Relaxed structures: P63mc AlN(10-10) on R-3c NaNO3(10-14)

5 cells of AlN(10-10) on 2 of NaNO3(10-14), with [0001] along [1-210]; the film is strained by +1.6% and +1.3% in the plane and −0.8% along its normal. The learned potential PET-MAD placed the film on the substrate, for up to three pairs of terminations. DFT then relaxed up to 6 Å on each side of the interface, with the rest of the substrate held and the rest of the film rigid, and the same atoms of each slab alone.

The strained slab of P63mc AlN(10-10) alone (70 Al and 70 N atoms), relaxed in r2SCAN+rVV10:
140
Lattice="5.0344 0 0 0 15.7597 0 0 0 30.24" pbc="T T F"
N 4.692 1.454 6.761
N 4.692 4.606 6.76
N 4.692 7.758 6.761
N 4.692 10.91 6.76
N 4.692 14.062 6.76
Al 1.414 1.454 6.941
Al 1.414 4.606 6.941
Al 1.414 7.758 6.941
Al 1.414 10.91 6.941
Al 1.414 14.062 6.941
N 2.171 3.03 7.542
Al 4.09 3.03 7.484
N 2.171 6.182 7.542
Al 4.09 6.182 7.484
N 2.171 9.334 7.542
Al 4.09 9.334 7.484
N 2.171 12.486 7.542
Al 4.09 12.486 7.484
N 2.171 15.638 7.542
Al 4.09 15.638 7.484
Al 1.524 3.03 9.385
N 4.659 3.03 9.364
Al 1.525 6.182 9.385
N 4.66 6.183 9.363
Al 1.525 9.334 9.385
N 4.66 9.334 9.363
Al 1.524 12.486 9.385
N 4.659 12.486 9.363
Al 1.524 15.638 9.385
N 4.659 15.638 9.363
N 2.145 1.454 10.217
Al 4.067 1.454 10.214
N 2.146 4.606 10.217
Al 4.067 4.607 10.214
N 2.145 7.758 10.216
Al 4.067 7.758 10.214
N 2.145 10.91 10.217
Al 4.067 10.91 10.214
N 2.145 14.062 10.217
Al 4.067 14.062 10.214
Al 1.535 1.454 12.014
N 4.656 1.454 12.021
Al 1.535 4.606 12.014
N 4.656 4.606 12.021
Al 1.535 7.758 12.014
N 4.656 7.758 12.021
Al 1.535 10.91 12.014
N 4.656 10.91 12.021
Al 1.535 14.062 12.014
N 4.656 14.062 12.021
N 2.138 3.031 12.888
Al 4.051 3.03 12.895
N 2.138 6.183 12.888
Al 4.051 6.182 12.895
N 2.138 9.335 12.888
Al 4.051 9.334 12.895
N 2.138 12.486 12.888
Al 4.051 12.486 12.895
N 2.138 15.638 12.888
Al 4.051 15.638 12.895
Al 1.535 3.03 14.68
N 4.656 3.03 14.686
Al 1.535 6.182 14.68
N 4.656 6.182 14.686
Al 1.535 9.334 14.68
N 4.656 9.334 14.686
Al 1.535 12.486 14.68
N 4.656 12.486 14.686
Al 1.535 15.638 14.68
N 4.656 15.638 14.686
N 2.138 1.455 15.554
Al 4.051 1.454 15.56
N 2.138 4.607 15.554
Al 4.051 4.606 15.56
N 2.138 7.759 15.554
Al 4.051 7.758 15.56
N 2.138 10.911 15.554
Al 4.051 10.91 15.56
N 2.138 14.062 15.554
Al 4.051 14.062 15.56
Al 1.535 1.454 17.346
Al 1.535 4.606 17.346
Al 1.535 7.758 17.346
Al 1.535 10.91 17.346
Al 1.535 14.062 17.346
N 4.656 1.454 17.352
N 4.656 4.606 17.352
N 4.656 7.758 17.352
N 4.656 10.91 17.352
N 4.656 14.062 17.352
N 2.138 3.031 18.22
Al 4.051 3.03 18.226
N 2.138 6.183 18.22
Al 4.051 6.182 18.226
N 2.138 9.335 18.22
Al 4.051 9.334 18.226
N 2.138 12.486 18.22
Al 4.051 12.486 18.226
N 2.138 15.638 18.22
Al 4.051 15.638 18.226
Al 1.549 3.03 20.019
N 4.663 3.029 20.024
Al 1.549 6.182 20.019
N 4.663 6.181 20.024
Al 1.549 9.334 20.019
N 4.663 9.333 20.024
Al 1.549 12.486 20.019
N 4.663 12.485 20.024
Al 1.549 15.638 20.019
N 4.663 15.637 20.024
Al 4.04 1.454 20.847
Al 4.04 4.606 20.847
Al 4.04 7.758 20.847
Al 4.04 10.909 20.847
Al 4.04 14.061 20.847
N 2.141 1.454 20.873
N 2.141 4.606 20.873
N 2.141 7.758 20.873
N 2.141 10.91 20.873
N 2.141 14.062 20.873
Al 1.571 1.454 22.748
N 4.686 1.454 22.703
Al 1.571 4.606 22.748
N 4.686 4.606 22.703
Al 1.571 7.758 22.748
N 4.686 7.758 22.703
Al 1.571 10.91 22.748
N 4.686 10.91 22.703
Al 1.571 14.062 22.748
N 4.686 14.062 22.703
Al 3.931 3.03 23.296
Al 3.931 6.182 23.296
Al 3.931 9.334 23.296
Al 3.931 12.486 23.296
Al 3.931 15.638 23.296
N 2.173 3.03 23.474
N 2.173 6.182 23.474
N 2.173 9.334 23.474
N 2.173 12.486 23.474
N 2.173 15.638 23.474
